Relaxed surfaces of SBi4Te5 (R-3m)

Miller indices refer to the conventional cell with roughly a = 4.3 Å, c = 60.2 Å. A slab's termination, or an adsorbate's site, needn't be the most stable one. Unless it was free, the lattice is the bulk crystal's, which may come from another functional.

A (0001) slab (4 Bi, 1 S and 5 Te atoms), relaxed in r2SCAN+rVV10 with the first 4 atoms held:
10
Lattice="4.3235 0 0 -2.1617 3.7442 0 0 0 32.0478" pbc="T T F"
Bi 0 0 12.374
Te 0 2.496 14.119
Te 2.162 1.248 17.185
Bi 0 0 18.93
Te 0 0 7.239
Bi 0 2.496 8.976
S 2.162 1.248 10.682
Te 0 2.496 20.998
Bi 2.162 1.248 23.072
Te 0 0 24.81

A (1 0 -1 10) slab (16 Bi, 4 S and 20 Te atoms), relaxed in r2SCAN+rVV10:
40
Lattice="4.3235 0 0 0 24.1324 0 0 0 24.7838" pbc="T T F"
Te 2.162 19.865 7.205
Te 0 8.155 7.328
Te 2.162 0.427 7.413
Bi 0 21.82 7.463
Bi 2.162 10.113 7.609
Bi 0 2.673 7.824
Te 2.162 4.965 7.778
S 0 12.535 7.865
Te 0 16.711 7.915
Bi 2.162 14.443 7.97
Te 0 21.957 10.429
Bi 2.162 24.118 10.478
Te 2.162 10.142 10.574
Bi 0 12.279 10.578
S 2.162 14.405 10.555
Te 0 2.44 10.741
Bi 2.162 5.03 10.698
Bi 0 16.699 10.818
Te 2.162 18.75 11.024
Te 0 7.058 11.135
Te 2.162 23.779 13.649
Te 0 12.087 13.76
Te 2.162 4.265 14.042
Bi 2.162 14.138 13.965
Bi 0 1.674 14.086
S 0 16.432 14.229
Bi 2.162 18.558 14.205
Te 0 20.695 14.21
Bi 0 6.719 14.306
Te 2.162 8.88 14.355
Bi 0 16.394 16.814
Te 2.162 14.126 16.868
S 2.162 18.302 16.919
Te 0 1.74 17.006
Bi 2.162 4.032 16.96
Bi 0 20.724 17.175
Bi 2.162 9.017 17.321
Te 0 6.278 17.371
Te 2.162 22.682 17.456
Te 0 10.973 17.579

A (10-17) slab (16 Bi, 4 S and 20 Te atoms), relaxed in r2SCAN+rVV10 with the first 15 atoms held:
40
Lattice="4.3235 0 0 -2.1617 22.4262 0 0 0 28.2989" pbc="T T F"
S 0 18.05 11.636
Bi 2.162 20.102 12.123
Te 0 3.079 12.547
Te 0 22.195 12.593
Bi 2.162 5.172 13.017
Te 0 7.567 13.36
Bi 2.162 9.961 13.702
Te 2.162 15.364 14.127
Te 0 12.054 14.172
Bi 0 17.457 14.597
S 2.162 19.509 15.084
Bi 0 21.56 15.571
Te 0 1.227 16.041
Te 2.162 4.538 15.996
Bi 0 6.631 16.466
Te 2.162 12.427 7.196
Bi 0 14.307 7.794
S 2.162 16.636 8.432
Bi 0 18.466 9.006
Te 2.162 1.454 9.064
Te 2.162 20.691 9.24
Bi 0 3.362 9.581
Te 2.162 6.003 9.891
Bi 0 8.15 10.465
Te 0 13.77 10.723
Te 2.162 10.424 10.8
Bi 2.162 15.851 11.087
Te 2.162 9.072 16.89
Bi 0 11.546 17.322
Te 0 16.813 17.464
Te 2.162 13.647 17.614
Bi 2.162 19.045 17.74
S 0 20.834 18.284
Bi 0 0.756 18.958
Te 0 6.237 19.398
Te 2.162 2.674 19.482
Bi 2.162 8.488 19.752
Te 0 10.704 20.345
Bi 2.162 13.412 20.579
Te 0 15.318 21.097

A (10-14) slab (12 Bi, 3 S and 15 Te atoms), relaxed in r2SCAN+rVV10:
30
Lattice="4.3235 0 0 0 21.2492 0 0 0 24.9729" pbc="T T F"
Te 0 4.62 6.946
Te 0 15.35 7.387
Bi 2.162 6.373 7.838
Bi 2.162 17.111 8.281
Te 0 8.962 8.746
S 0 19.297 9.278
Bi 2.162 11.044 9.741
Bi 2.162 21.203 9.875
Te 0 2.067 10.167
Te 0 13.047 10.596
Te 2.162 5.455 10.662
Te 2.162 16.194 11.116
Bi 0 7.445 11.457
Bi 0 18.212 11.741
Te 2.162 9.745 12.486
S 2.162 20.37 12.486
Bi 0 1.277 13.231
Bi 0 12.045 13.516
Te 2.162 3.296 13.857
Te 2.162 14.035 14.311
Te 0 6.443 14.377
Te 0 17.423 14.806
Bi 2.162 19.536 15.098
Bi 2.162 8.446 15.232
S 0 0.193 15.695
Te 0 10.528 16.227
Bi 2.162 2.379 16.691
Bi 2.162 13.117 17.135
Te 0 4.14 17.586
Te 0 14.87 18.026
